Relaxed structures from a DFT study of the reaction (O)2AlMe* + H2O → (O)2Al(OH)* + CH4 (co-reactant's ligand exchange; following O-H* + AlMe3 → O-AlMe2* + CH4 and then O-H* + O-AlMe2* → (O)2AlMe* + CH4; the grafted Al is bonded to one Al, two O and one OH of the surface) on hydroxylated α-Al2O3(0001), with 15.3 bridging OH per nm²

They can include metastable forms and reference structures, such as a clean host or a free molecule. Learned potentials proposed many of the starting structures, and made any amorphous part.

A slab (Al50H20O85), relaxed in r2SCAN+rVV10 with the first 35 atoms held:
155
Lattice="12.5758 0 0 -6.2879 10.891 0 0 0 22.5" pbc="T T F"
Al 0.001 0 6
Al 8.085 1.556 6
Al 3.594 3.112 6
Al -0.897 4.668 6
Al 7.187 6.224 6
Al 2.696 7.78 6
Al -1.796 9.335 6
O 11.002 0.59 6.137
O 1.299 1.069 6.137
O 3.871 1.453 6.137
O 6.511 2.146 6.137
O 9.383 2.625 6.137
O -0.621 3.009 6.137
O 2.019 3.702 6.137
O 4.892 4.181 6.137
O 7.464 4.565 6.137
O -2.472 5.258 6.137
O 0.401 5.737 6.137
O 2.972 6.121 6.137
O 5.612 6.814 6.137
O -4.091 7.293 6.137
O -1.519 7.677 6.137
O 1.121 8.369 6.137
O 3.994 8.848 6.137
O 6.565 9.233 6.137
O -3.37 9.925 6.137
O -0.498 10.404 6.137
O 2.074 10.788 6.137
Al 5.39 1.038 7.002
Al 0.899 2.594 7.002
Al 8.984 4.149 7.002
Al 4.492 5.705 7.002
Al 0.001 7.261 7.002
Al -4.49 8.817 7.002
Al 3.594 10.373 7.002
Al 2.694 0.518 7.282
Al 10.779 2.073 7.282
Al 6.292 3.63 7.281
Al 1.796 5.188 7.277
Al -2.695 6.743 7.278
Al 5.391 8.298 7.283
Al 0.901 9.855 7.28
O 4.275 0.07 8.282
O 6.79 0.559 8.279
O 9.6 0.931 8.279
O -0.214 1.619 8.281
O 2.298 2.118 8.283
O 5.111 2.492 8.285
O 7.869 3.174 8.283
O 10.379 3.667 8.276
O 0.615 4.045 8.284
O 3.381 4.727 8.281
O 5.892 5.222 8.285
O 8.699 5.598 8.279
O -1.124 6.293 8.266
O 1.401 6.786 8.275
O 4.211 7.154 8.278
O 6.971 7.843 8.281
O -3.094 8.341 8.276
O -0.287 8.717 8.277
O 2.48 9.4 8.281
O 4.993 9.892 8.28
O -4.775 10.269 8.278
Al 3.601 3.106 9.149
Al 8.092 1.55 9.154
Al -0.919 4.669 9.151
Al 7.195 6.222 9.155
Al 2.702 7.785 9.162
Al -1.805 9.34 9.152
Al 6.29 10.886 9.155
Al 5.395 1.034 9.616
Al 0.891 2.586 9.61
Al 8.981 4.144 9.62
Al 4.509 5.704 9.606
Al -0.019 7.292 9.587
Al -4.494 8.813 9.614
Al 3.596 10.364 9.62
O 0.166 5.65 10.4
O 2.982 6.321 10.44
O 8.365 0.114 10.465
O 11.191 0.476 10.47
O 1.12 0.965 10.467
O 3.869 1.68 10.464
O 6.699 2.03 10.471
O 9.202 2.515 10.471
O -0.615 3.231 10.464
O 2.22 3.606 10.473
O 4.696 4.085 10.504
O 7.46 4.783 10.469
O -2.288 5.129 10.474
O 5.803 6.698 10.469
O 8.303 7.181 10.465
O -1.528 7.903 10.455
O 1.308 8.241 10.465
O 3.804 8.729 10.473
O 6.566 9.455 10.465
O -3.186 9.813 10.467
O -0.68 10.295 10.467
Al 1.711 5.23 11.18
Al 2.699 0.51 11.391
Al 10.789 2.075 11.396
Al 6.302 3.622 11.399
Al -2.685 6.723 11.384
Al 5.39 8.295 11.394
Al 0.913 9.836 11.387
Al 12.558 0.02 11.728
Al 8.071 1.564 11.728
Al 3.584 3.116 11.731
Al 7.168 6.242 11.728
Al -1.813 9.346 11.723
Al -0.868 4.667 11.762
Al 2.659 7.743 11.775
O 6.948 0.427 12.611
O 9.614 1.099 12.57
O -0.41 1.544 12.626
O 2.454 1.999 12.612
O 5.129 2.634 12.565
O 7.672 3.09 12.631
O -2.011 3.552 12.633
O 0.692 4.281 12.58
O 6.044 5.104 12.624
O 8.71 5.758 12.57
O -1.303 6.216 12.609
O 1.634 6.558 12.603
H -0.563 6.848 12.617
O 4.243 7.304 12.563
O 6.773 7.765 12.627
O -2.941 8.215 12.604
H 7.529 8.376 12.647
O -0.268 8.857 12.56
O 2.271 9.294 12.634
O 5.141 9.778 12.61
O -4.763 10.434 12.569
O -2.214 10.869 12.625
H 4.83 0.589 12.65
H 0.333 2.172 12.666
H 8.425 3.704 12.658
H 3.038 9.891 12.656
H 4.013 5.206 12.823
O 3.264 4.573 12.858
H 7.341 0.139 13.438
H 2.828 1.715 13.45
H -2.557 7.935 13.438
H 5.518 9.493 13.445
H 9.782 1.348 13.478
H 5.287 2.869 13.479
H -1.604 3.265 13.455
H 6.445 4.823 13.45
H 8.881 6.011 13.477
H 4.386 7.53 13.482
H -0.085 9.092 13.469
H -4.599 10.679 13.479
Al 1.719 5.18 13.663
O 1.795 5.141 15.362
H 1.235 5.651 15.941

A slab (Al50H20O85), relaxed in r2SCAN+rVV10 with the first 35 atoms held:
155
Lattice="12.5758 0 0 -6.2879 10.891 0 0 0 22.5" pbc="T T F"
Al 0.001 0 6
Al 8.085 1.556 6
Al 3.594 3.112 6
Al -0.897 4.668 6
Al 7.187 6.224 6
Al 2.696 7.78 6
Al -1.796 9.335 6
O 11.002 0.59 6.137
O 1.299 1.069 6.137
O 3.871 1.453 6.137
O 6.511 2.146 6.137
O 9.383 2.625 6.137
O -0.621 3.009 6.137
O 2.019 3.702 6.137
O 4.892 4.181 6.137
O 7.464 4.565 6.137
O -2.472 5.258 6.137
O 0.401 5.737 6.137
O 2.972 6.121 6.137
O 5.612 6.814 6.137
O -4.091 7.293 6.137
O -1.519 7.677 6.137
O 1.121 8.369 6.137
O 3.994 8.848 6.137
O 6.565 9.233 6.137
O -3.37 9.925 6.137
O -0.498 10.404 6.137
O 2.074 10.788 6.137
Al 5.39 1.038 7.002
Al 0.899 2.594 7.002
Al 8.984 4.149 7.002
Al 4.492 5.705 7.002
Al 0.001 7.261 7.002
Al -4.49 8.817 7.002
Al 3.594 10.373 7.002
Al 2.694 0.518 7.282
Al 10.779 2.073 7.282
Al 6.292 3.63 7.282
Al 1.796 5.188 7.277
Al -2.695 6.743 7.278
Al 5.39 8.298 7.283
Al 0.901 9.855 7.28
O 4.275 0.07 8.282
O 6.79 0.559 8.278
O 9.6 0.931 8.279
O -0.214 1.619 8.281
O 2.298 2.118 8.283
O 5.111 2.492 8.285
O 7.869 3.174 8.282
O 10.379 3.666 8.275
O 0.615 4.046 8.284
O 3.382 4.727 8.281
O 5.892 5.222 8.284
O 8.699 5.598 8.279
O -1.125 6.293 8.265
O 1.402 6.786 8.275
O 4.211 7.154 8.278
O 6.971 7.843 8.281
O -3.094 8.341 8.276
O -0.287 8.717 8.277
O 2.479 9.4 8.281
O 4.993 9.892 8.28
O -4.775 10.269 8.278
Al 3.602 3.106 9.149
Al 8.092 1.55 9.154
Al -0.919 4.669 9.15
Al 7.195 6.222 9.155
Al 2.702 7.785 9.163
Al -1.805 9.341 9.152
Al -6.286 10.886 9.155
Al 5.395 1.034 9.616
Al 0.892 2.587 9.61
Al 8.98 4.144 9.62
Al 4.509 5.703 9.606
Al -0.019 7.293 9.587
Al -4.494 8.814 9.615
Al 3.596 10.364 9.62
O 0.165 5.651 10.4
O 2.982 6.32 10.442
O 8.365 0.113 10.465
O 11.191 0.476 10.47
O 1.12 0.965 10.467
O 3.869 1.68 10.464
O 6.701 2.03 10.469
O 9.202 2.514 10.47
O -0.616 3.232 10.462
O 2.221 3.606 10.474
O 4.696 4.086 10.504
O 7.461 4.783 10.469
O -2.288 5.129 10.475
O 5.804 6.698 10.469
O 8.303 7.181 10.465
O -1.528 7.903 10.455
O 1.307 8.239 10.467
O 3.804 8.729 10.473
O 6.566 9.455 10.465
O -3.186 9.814 10.466
O -0.679 10.295 10.467
Al 1.709 5.23 11.179
Al 2.699 0.511 11.391
Al 10.789 2.075 11.396
Al 6.303 3.621 11.397
Al -2.684 6.724 11.385
Al 5.39 8.295 11.394
Al 0.913 9.835 11.388
Al 12.558 0.021 11.728
Al 8.071 1.564 11.728
Al 3.586 3.116 11.732
Al 7.169 6.242 11.728
Al -1.813 9.347 11.722
Al -0.869 4.666 11.762
Al 2.659 7.74 11.778
O 6.949 0.427 12.612
H 4.83 0.591 12.648
O 9.614 1.099 12.57
O -0.409 1.546 12.626
O 2.454 2 12.612
O 5.133 2.63 12.56
O 7.672 3.089 12.631
O -2.011 3.552 12.633
O 0.691 4.279 12.575
O 6.043 5.104 12.623
O 8.711 5.759 12.57
O -1.303 6.215 12.61
O 1.639 6.552 12.607
H -0.562 6.846 12.623
O 4.244 7.304 12.563
O 6.774 7.765 12.627
O -2.94 8.215 12.604
H 7.53 8.376 12.647
O -0.269 8.858 12.56
O 2.271 9.293 12.634
O 5.142 9.778 12.61
O -4.763 10.435 12.569
O -2.214 10.87 12.624
H 0.333 2.174 12.664
H 8.426 3.703 12.658
H 3.038 9.889 12.656
H 4.019 5.202 12.827
O 3.27 4.568 12.865
H 7.341 0.142 13.441
H 6.442 4.822 13.45
H -2.556 7.936 13.438
H 5.519 9.494 13.446
H 9.782 1.348 13.478
H 2.824 1.719 13.452
H 5.305 2.85 13.475
H -1.603 3.263 13.453
H 8.879 6.013 13.477
H 4.389 7.531 13.482
H -0.092 9.103 13.468
H -4.598 10.679 13.479
Al 1.722 5.168 13.663
O 1.8 5.094 15.361
H 1.134 5.433 15.952

A slab (Al50H20O85), relaxed in r2SCAN+rVV10 with the first 35 atoms held:
155
Lattice="12.5758 0 0 -6.2879 10.891 0 0 0 22.5" pbc="T T F"
Al 0.001 0 6
Al 8.085 1.556 6
Al 3.594 3.112 6
Al -0.897 4.668 6
Al 7.187 6.224 6
Al 2.696 7.78 6
Al -1.796 9.335 6
O 11.002 0.59 6.137
O 1.299 1.069 6.137
O 3.871 1.453 6.137
O 6.511 2.146 6.137
O 9.383 2.625 6.137
O -0.621 3.009 6.137
O 2.019 3.702 6.137
O 4.892 4.181 6.137
O 7.464 4.565 6.137
O -2.472 5.258 6.137
O 0.401 5.737 6.137
O 2.972 6.121 6.137
O 5.612 6.814 6.137
O -4.091 7.293 6.137
O -1.519 7.677 6.137
O 1.121 8.369 6.137
O 3.994 8.848 6.137
O 6.565 9.233 6.137
O -3.37 9.925 6.137
O -0.498 10.404 6.137
O 2.074 10.788 6.137
Al 5.39 1.038 7.002
Al 0.899 2.594 7.002
Al 8.984 4.149 7.002
Al 4.492 5.705 7.002
Al 0.001 7.261 7.002
Al -4.49 8.817 7.002
Al 3.594 10.373 7.002
Al 2.695 0.521 7.281
Al 10.781 2.072 7.28
Al 6.286 3.631 7.281
Al 1.803 5.188 7.281
Al -2.694 6.743 7.276
Al 5.386 8.3 7.283
Al 0.902 9.852 7.282
O 4.276 0.061 8.28
O 6.787 0.557 8.279
O 9.594 0.936 8.276
O -0.214 1.621 8.278
O 2.302 2.11 8.28
O 5.104 2.484 8.282
O 7.867 3.182 8.28
O 10.382 3.678 8.281
O 0.621 4.04 8.271
O 3.38 4.731 8.278
O 5.893 5.228 8.276
O 8.703 5.604 8.285
O -1.113 6.285 8.276
O 1.403 6.781 8.281
O 4.208 7.156 8.282
O 6.968 7.851 8.277
O -3.09 8.336 8.277
O -0.286 8.706 8.281
O 2.476 9.401 8.285
O 4.99 9.896 8.278
O -4.776 10.271 8.281
Al 8.084 1.557 9.145
Al -0.88 4.664 9.127
Al 7.176 6.231 9.147
Al -1.797 9.332 9.141
Al 12.568 0.002 9.16
Al 3.594 3.114 9.162
Al 2.704 7.779 9.186
Al 5.39 1.031 9.611
Al 0.909 2.586 9.611
Al 8.98 4.158 9.605
Al 4.492 5.709 9.618
Al 0.02 7.246 9.605
Al -4.509 8.839 9.604
Al 3.587 10.366 9.619
O -0.631 3.217 10.445
O 8.287 7.2 10.441
O 8.351 0.13 10.467
O 11.179 0.488 10.462
O 1.108 0.967 10.476
O 3.882 1.644 10.482
O 6.695 2.038 10.464
O 9.193 2.528 10.451
O 2.214 3.569 10.463
O 4.718 4.068 10.459
O 7.47 4.811 10.464
O -2.27 5.163 10.487
O 0.223 5.609 10.452
O 2.983 6.329 10.471
O 5.797 6.713 10.472
O -1.513 7.859 10.477
O 1.304 8.243 10.467
O 3.792 8.746 10.474
O 6.561 9.474 10.465
O -3.186 9.798 10.47
O -0.682 10.279 10.466
Al -2.754 6.74 11.313
Al 2.684 0.514 11.426
Al 10.749 2.067 11.375
Al 6.304 3.666 11.38
Al 1.852 5.153 11.399
Al 5.375 8.336 11.404
Al 0.915 9.834 11.364
Al -0.019 0.048 11.741
Al 8.051 1.591 11.712
Al 3.649 3.054 11.745
Al -0.869 4.638 11.667
Al 7.166 6.279 11.727
Al -1.82 9.332 11.704
Al 2.662 7.74 11.809
O 8.734 5.78 12.544
H -0.684 7.087 12.505
O 6.884 0.48 12.624
O 9.571 1.121 12.563
O -0.48 1.569 12.632
O 5.198 2.78 12.612
O 7.684 3.137 12.592
O -2.053 3.6 12.583
H 8.459 3.722 12.62
O 3.189 4.559 12.611
O 6.004 5.19 12.609
O 1.614 6.594 12.645
O 4.245 7.475 12.628
O 6.785 7.802 12.606
O -2.898 8.151 12.576
O -0.273 8.844 12.556
O 2.238 9.329 12.613
O 5.116 9.836 12.579
H 3.023 9.902 12.649
O -4.779 10.457 12.599
O -2.248 10.799 12.64
H 4.827 0.448 12.746
O 2.538 1.966 12.651
H 0.108 2.332 12.705
O 0.602 4.247 12.664
H 3.993 5.079 12.7
H 7.502 8.454 12.653
O -1.067 6.219 12.789
H 5.623 1.988 12.946
H 1.784 2.526 12.865
H 4.626 6.689 13.019
H 7.295 0.181 13.441
H -1.723 3.339 13.446
H 6.278 4.788 13.439
H 5.337 9.488 13.445
H 9.767 1.334 13.475
H 8.874 6.027 13.458
H -2.622 7.94 13.469
H -0.082 9.056 13.471
H -4.577 10.82 13.465
Al 0.541 5.713 13.652
O 0.315 5.821 15.332
H 1.009 5.689 15.974
